Relaxed structures: P63cm YInO3(11-20) on F-43m GaAs(110)

1 cell of YInO3(11-20) on 6 of GaAs(110), with [1-100] along [001]; the film is strained by +4.0% and −2.3% in the plane and −0.8% along its normal. The learned potential PET-MAD placed the film on the substrate, for up to three pairs of terminations. DFT then relaxed up to 6 Å on each side of the interface, with the rest of the substrate held and the rest of the film rigid, and the same atoms of each slab alone.

The interface (72 As, 72 Ga, 36 In, 108 O and 36 Y atoms), relaxed in r2SCAN+rVV10:
324
Lattice="0 11.2994 0 -11.9848 0 0 0 0 56" pbc="T T F"
As -7.998 1.229 7.013
As -4.003 1.229 7.013
As -0.008 1.229 7.013
As -7.998 6.878 7.013
As -4.003 6.878 7.013
As -0.008 6.878 7.013
Ga -9.995 2.421 7.682
Ga -6 2.421 7.682
Ga -2.005 2.421 7.682
Ga -9.995 8.071 7.682
Ga -6 8.071 7.682
Ga -2.005 8.071 7.682
Ga -7.991 0.015 9.167
Ga -3.996 0.015 9.167
Ga -0.001 0.015 9.167
Ga -7.991 5.665 9.167
Ga -3.996 5.665 9.167
Ga -0.001 5.665 9.167
As -9.99 4.246 9.267
As -5.995 4.246 9.267
As -2 4.246 9.267
As -9.99 9.896 9.267
As -5.995 9.896 9.267
As -2 9.896 9.267
As -7.991 1.387 11.233
As -3.996 1.387 11.233
As -0.001 1.387 11.233
As -7.991 7.037 11.233
As -3.996 7.037 11.233
As -0.001 7.037 11.233
Ga -9.987 2.811 11.264
Ga -5.992 2.811 11.264
Ga -1.998 2.811 11.264
Ga -9.987 8.46 11.264
Ga -5.992 8.46 11.264
Ga -1.998 8.46 11.264
Ga -7.99 0 13.246
Ga -3.995 0 13.246
Ga 0 0 13.246
As -9.987 4.237 13.246
As -5.992 4.237 13.246
As -1.997 4.237 13.246
Ga -7.99 5.65 13.246
Ga -3.995 5.65 13.246
Ga 0 5.65 13.246
As -9.987 9.887 13.246
As -5.992 9.887 13.246
As -1.997 9.887 13.246
As -7.99 1.412 15.243
As -3.995 1.412 15.243
As 0 1.412 15.243
Ga -9.987 2.825 15.243
Ga -5.992 2.825 15.243
Ga -1.997 2.825 15.243
As -7.99 7.062 15.243
As -3.995 7.062 15.243
As 0 7.062 15.243
Ga -9.987 8.475 15.243
Ga -5.992 8.475 15.243
Ga -1.997 8.475 15.243
Ga -7.99 0 17.241
Ga -3.995 0 17.241
Ga 0 0 17.241
As -9.987 4.237 17.241
As -5.992 4.237 17.241
As -1.997 4.237 17.241
Ga -7.99 5.65 17.241
Ga -3.995 5.65 17.241
Ga 0 5.65 17.241
As -9.987 9.887 17.241
As -5.992 9.887 17.241
As -1.997 9.887 17.241
As -7.99 1.412 19.238
As -3.995 1.412 19.238
As 0 1.412 19.238
Ga -9.987 2.825 19.238
Ga -5.992 2.825 19.238
Ga -1.997 2.825 19.238
As -7.99 7.062 19.238
As -3.995 7.062 19.238
As 0 7.062 19.238
Ga -9.987 8.475 19.238
Ga -5.992 8.475 19.238
Ga -1.997 8.475 19.238
Ga -7.99 0 21.236
Ga -3.995 0 21.236
Ga 0 0 21.236
As -9.987 4.237 21.236
As -5.992 4.237 21.236
As -1.997 4.237 21.236
Ga -7.99 5.65 21.236
Ga -3.995 5.65 21.236
Ga 0 5.65 21.236
As -9.987 9.887 21.236
As -5.992 9.887 21.236
As -1.997 9.887 21.236
As -7.99 1.412 23.233
As -3.995 1.412 23.233
As 0 1.412 23.233
Ga -9.987 2.825 23.233
Ga -5.992 2.825 23.233
Ga -1.997 2.825 23.233
As -7.99 7.062 23.233
As -3.995 7.062 23.233
As 0 7.062 23.233
Ga -9.987 8.475 23.233
Ga -5.992 8.475 23.233
Ga -1.997 8.475 23.233
As -10.014 4.275 25.228
As -5.993 4.303 25.178
As -1.979 4.277 25.215
Ga 0 5.703 25.239
As -5.99 9.839 25.23
Ga -11.977 11.245 25.197
Ga -8.006 11.246 25.188
Ga -3.982 11.256 25.207
Ga -8.016 5.688 25.271
Ga -3.977 5.693 25.277
As -9.985 9.825 25.268
As -1.998 9.833 25.263
Ga -5.988 2.75 27.018
As -3.949 1.433 27.139
As -8.046 1.463 27.08
Ga -1.964 2.803 27.147
As -11.975 1.38 27.169
Ga -10.02 2.846 27.203
As -11.983 7.117 27.282
Ga -5.988 8.439 27.264
As -7.994 7.025 27.361
As -3.992 7.004 27.385
Ga -9.948 8.528 27.385
Ga -2.047 8.512 27.36
Ga -11.968 5.266 28.823
Ga -0.012 10.928 28.847
As -6.021 10.201 28.906
Ga -8.166 0.153 29.093
As -5.989 3.974 29.124
Ga -3.867 0.097 29.177
Ga -3.825 5.264 29.177
Ga -8.15 5.373 29.2
As -1.87 3.89 29.329
As -10.069 3.937 29.41
As -9.977 9.825 29.488
As -2.017 9.786 29.462
O -8.034 1.285 30.59
O -3.991 1.152 30.741
In -5.994 1.869 30.962
O -8.054 5.919 31.046
O -3.892 5.658 31.066
In -6.006 9.438 31.326
In -5.992 5.56 31.398
O -7.935 9.281 31.838
O -4.069 9.532 31.803
O -6.31 0.249 32.333
O -6.437 3.649 32.272
O -5.665 7.365 32.342
O -0.443 0.019 32.428
Y -8.858 3.748 32.383
Y -2.58 3.944 32.363
Y -9.184 7.611 32.362
Y -3.292 7.605 32.433
Y -2.772 11.199 32.372
Y -8.687 11.274 32.417
O -11.421 7.553 32.453
O -0.344 3.822 32.565
O -9.846 1.908 33.072
In -0.017 1.875 33.222
O -2.037 5.893 33.236
O -2.235 1.958 33.315
O -9.784 5.44 33.337
In -11.894 5.726 33.3
O -2.009 9.183 33.315
In -11.943 9.437 33.259
O -9.913 9.677 33.485
O -3.922 4.036 34.18
O -8.091 7.514 34.27
In -5.916 0.028 34.364
In -5.971 3.749 34.37
In -6.011 7.544 34.413
O -3.849 11.172 34.357
O -8.009 0.186 34.534
O -8.059 3.603 34.468
O -3.942 7.55 34.596
O -6.299 9.442 35.347
O -11.61 1.905 35.381
Y -9.221 1.882 35.414
O -5.544 1.92 35.361
Y -3.171 1.903 35.372
O -6.317 5.628 35.355
Y -8.792 5.656 35.42
Y -2.768 5.687 35.419
O -0.258 5.668 35.435
Y -8.796 9.434 35.415
Y -2.736 9.437 35.437
O -0.288 9.437 35.478
O -2.031 0.204 36.349
O -2.046 3.649 36.316
O -9.902 7.532 36.278
In -11.955 0.019 36.433
In -11.953 3.786 36.44
In -11.959 7.546 36.435
O -9.902 3.958 36.513
O -9.905 11.165 36.508
O -2.041 7.533 36.584
O -8.033 1.884 37.32
O -3.914 5.514 37.396
O -3.909 9.606 37.392
In -5.967 1.897 37.471
In -5.963 5.668 37.471
In -5.96 9.435 37.465
O -8.029 5.806 37.572
O -8.03 9.266 37.569
O -3.914 1.908 37.66
Y -8.771 0.005 38.501
O -6.292 0.008 38.46
Y -2.777 0.006 38.514
Y -8.77 3.772 38.502
O -6.292 3.778 38.459
Y -2.777 3.773 38.513
Y -9.193 7.547 38.507
Y -3.202 7.549 38.509
O -5.592 7.561 38.461
O -0.3 0.009 38.556
O -0.301 3.778 38.557
O -11.583 7.561 38.556
O -9.908 1.909 39.355
O -2.037 5.806 39.444
O -2.037 9.266 39.446
In -11.959 1.897 39.546
In -11.955 5.669 39.545
O -9.905 5.515 39.619
In -11.953 9.435 39.551
O -9.902 9.608 39.624
O -2.041 1.884 39.695
O -8.033 7.533 40.431
O -3.909 3.957 40.504
O -3.914 11.164 40.508
In -5.963 0.019 40.583
In -5.96 3.786 40.577
In -5.967 7.547 40.582
O -8.029 0.156 40.683
O -8.03 3.617 40.68
O -3.914 7.558 40.772
Y -9.193 1.898 41.618
O -5.592 1.911 41.572
Y -3.202 1.899 41.62
Y -8.771 5.655 41.613
O -6.292 5.658 41.572
Y -2.777 5.656 41.625
Y -8.77 9.422 41.614
O -6.292 9.428 41.57
Y -2.777 9.423 41.624
O -11.583 1.911 41.667
O -0.3 5.658 41.667
O -0.301 9.428 41.668
O -9.908 7.559 42.466
O -2.037 0.156 42.555
O -2.037 3.616 42.557
In -11.955 0.019 42.656
In -11.953 3.786 42.662
O -9.902 3.958 42.735
In -11.959 7.546 42.658
O -9.905 11.165 42.73
O -2.041 7.533 42.806
O -8.033 1.884 43.543
O -3.914 5.514 43.619
O -3.909 9.606 43.615
In -5.967 1.897 43.693
In -5.963 5.668 43.694
In -5.96 9.435 43.688
O -8.029 5.806 43.794
O -8.03 9.266 43.792
O -3.914 1.908 43.883
Y -8.711 0.017 44.715
O -6.26 0.011 44.711
Y -2.835 0.006 44.733
Y -8.708 3.769 44.718
O -6.26 3.783 44.711
Y -2.838 3.797 44.734
Y -9.152 7.542 44.719
Y -3.255 7.549 44.727
O -5.614 7.554 44.72
O -0.342 0.011 44.759
O -0.344 3.788 44.761
O -11.543 7.546 44.763
O -9.932 1.898 45.548
O -2.025 5.853 45.647
O -2.025 9.247 45.644
In -0.011 1.899 45.67
In -11.927 5.66 45.68
In -11.927 9.436 45.676
O -9.877 5.46 45.819
O -9.877 9.628 45.818
O -2.087 1.901 45.899
O -8.132 7.545 46.663
O -3.855 4.03 46.775
O -3.855 11.067 46.774
In -5.944 0.014 46.921
O -8.052 0.245 46.904
O -8.052 3.548 46.907
In -5.943 3.78 46.92
In -6.019 7.548 46.927
O -3.905 7.549 47.034
Y -9.311 1.896 47.727
O -5.4 1.897 47.721
O -11.665 1.896 47.754
Y -3.139 1.898 47.805
Y -8.787 5.618 47.759
O -6.466 5.653 47.752
Y -2.667 5.71 47.769
O -0.276 5.668 47.759
O -6.468 9.442 47.753
Y -2.666 9.388 47.766
O -0.275 9.426 47.755
Y -8.788 9.473 47.759
In -11.979 0.008 48.737
In -11.98 3.784 48.738
In -11.88 7.547 48.746
O -9.885 7.548 48.734
O -2.003 0.115 48.826
O -2.004 3.68 48.828
O -9.979 3.902 48.862
O -9.979 11.191 48.862
O -1.905 7.548 48.986

The strained slab of P63cm YInO3(11-20) alone (36 In, 108 O and 36 Y atoms), relaxed in r2SCAN+rVV10:
180
Lattice="0 11.2994 0 -11.9848 0 0 0 0 32" pbc="T T F"
O -7.906 1.887 7.095
O -3.987 5.527 7.222
O -3.987 9.545 7.223
In -5.893 1.887 7.321
In -5.988 5.647 7.33
O -7.998 5.756 7.264
O -7.999 9.317 7.265
In -5.988 9.425 7.33
O -3.898 1.886 7.357
O -6.258 0.009 8.303
Y -8.665 0.051 8.302
Y -8.664 3.724 8.303
O -6.258 3.764 8.304
Y -2.803 3.811 8.306
O -0.487 3.781 8.32
Y -9.131 7.536 8.255
O -5.676 7.536 8.305
Y -3.317 7.536 8.342
Y -2.803 11.262 8.307
O -0.487 11.293 8.324
O -11.385 7.536 8.355
O -9.896 1.887 9.036
In -0.025 1.888 9.144
In -11.94 5.653 9.15
O -2.064 5.888 9.167
O -2.063 9.183 9.166
In -11.94 9.419 9.15
O -9.851 5.397 9.299
O -9.853 9.677 9.3
O -2.139 1.887 9.415
O -8.09 7.539 10.166
O -3.881 3.966 10.252
O -3.879 11.103 10.254
In -5.933 0 10.384
O -8.018 0.19 10.419
O -8.017 3.583 10.421
In -5.933 3.775 10.386
In -6.011 7.537 10.389
O -3.944 7.539 10.517
O -11.608 1.892 11.344
Y -9.243 1.888 11.34
O -5.545 1.886 11.301
Y -8.836 5.645 11.332
O -6.337 5.65 11.301
Y -2.726 5.659 11.349
Y -8.84 9.429 11.331
O -6.339 9.426 11.3
Y -2.723 9.408 11.348
Y -3.153 1.887 11.352
O -0.263 5.65 11.35
O -0.266 9.419 11.354
O -9.904 7.535 12.201
O -2.036 0.146 12.288
O -2.037 3.629 12.288
In -11.956 0.006 12.369
In -11.954 3.773 12.375
O -9.903 3.945 12.448
In -11.961 7.533 12.371
O -9.907 11.152 12.443
O -2.042 7.521 12.519
O -8.035 1.871 13.255
O -3.915 5.501 13.332
O -3.91 9.593 13.328
In -5.968 1.884 13.406
In -5.964 5.656 13.407
In -5.962 9.423 13.401
O -8.03 5.793 13.507
O -8.032 9.254 13.505
O -3.916 1.895 13.596
Y -8.772 3.759 14.438
O -6.294 3.765 14.394
Y -2.779 3.76 14.448
Y -9.195 7.535 14.443
O -5.594 7.548 14.396
Y -3.204 7.536 14.444
Y -8.773 11.292 14.437
O -6.293 11.295 14.396
Y -2.779 11.293 14.45
O -0.303 3.766 14.492
O -11.585 7.548 14.491
O -0.301 11.295 14.491
O -9.909 1.897 15.29
O -2.039 5.793 15.379
O -2.038 9.253 15.382
In -11.961 1.884 15.482
In -11.956 5.656 15.48
In -11.954 9.422 15.486
O -2.042 1.871 15.63
O -9.907 5.503 15.555
O -9.903 9.595 15.559
O -3.91 3.944 16.439
O -8.035 7.52 16.367
O -3.915 11.151 16.443
In -5.964 0.006 16.518
In -5.962 3.773 16.512
In -5.968 7.534 16.517
O -8.03 0.144 16.618
O -8.032 3.604 16.616
O -3.916 7.545 16.707
O -5.594 1.898 17.507
Y -8.773 5.642 17.548
O -6.293 5.645 17.507
Y -8.772 9.409 17.549
O -6.294 9.415 17.506
O -11.585 1.898 17.602
Y -9.195 1.885 17.554
Y -3.204 1.886 17.556
Y -2.779 5.643 17.561
O -0.301 5.645 17.602
Y -2.779 9.41 17.559
O -0.303 9.415 17.604
O -9.909 7.546 18.402
O -2.039 0.143 18.491
O -2.038 3.603 18.493
In -11.956 0.006 18.592
In -11.954 3.773 18.598
In -11.961 7.533 18.593
O -9.903 3.945 18.671
O -2.042 7.521 18.742
O -9.907 11.152 18.666
O -8.035 1.871 19.478
In -5.968 1.884 19.629
O -3.915 5.501 19.554
In -5.964 5.656 19.629
In -5.962 9.423 19.623
O -3.91 9.593 19.55
O -8.03 5.793 19.73
O -8.032 9.254 19.727
O -3.916 1.895 19.819
O -6.262 3.771 20.647
O -6.261 11.297 20.646
Y -8.713 0.004 20.651
Y -8.71 3.756 20.654
Y -2.84 3.784 20.669
O -0.346 3.775 20.697
O -11.545 7.533 20.699
Y -9.154 7.53 20.654
O -5.616 7.541 20.656
Y -3.257 7.537 20.662
Y -2.837 11.293 20.668
O -0.344 11.298 20.694
O -9.934 1.885 21.484
In -0.012 1.886 21.605
In -11.929 5.647 21.616
O -2.027 5.84 21.582
O -2.026 9.234 21.579
In -11.929 9.423 21.612
O -2.088 1.888 21.834
O -9.878 5.447 21.755
O -9.879 9.615 21.753
O -8.134 7.533 22.598
O -3.857 4.017 22.71
O -3.857 11.054 22.709
O -8.054 0.232 22.839
O -8.053 3.536 22.843
In -5.946 0.001 22.856
In -5.945 3.767 22.856
In -6.02 7.535 22.863
O -3.907 7.536 22.97
O -11.666 1.883 23.689
Y -9.312 1.883 23.662
O -5.401 1.885 23.657
Y -3.14 1.885 23.74
Y -8.788 5.606 23.694
O -6.468 5.64 23.688
Y -2.669 5.697 23.704
O -0.277 5.655 23.694
O -6.469 9.429 23.689
Y -2.667 9.375 23.702
O -0.277 9.413 23.691
Y -8.789 9.46 23.695
In -11.982 3.772 24.673
In -11.882 7.535 24.682
O -9.887 7.535 24.67
In -11.981 11.295 24.672
O -2.005 0.103 24.762
O -2.006 3.667 24.764
O -9.981 3.889 24.798
O -9.98 11.178 24.797
O -1.906 7.535 24.922
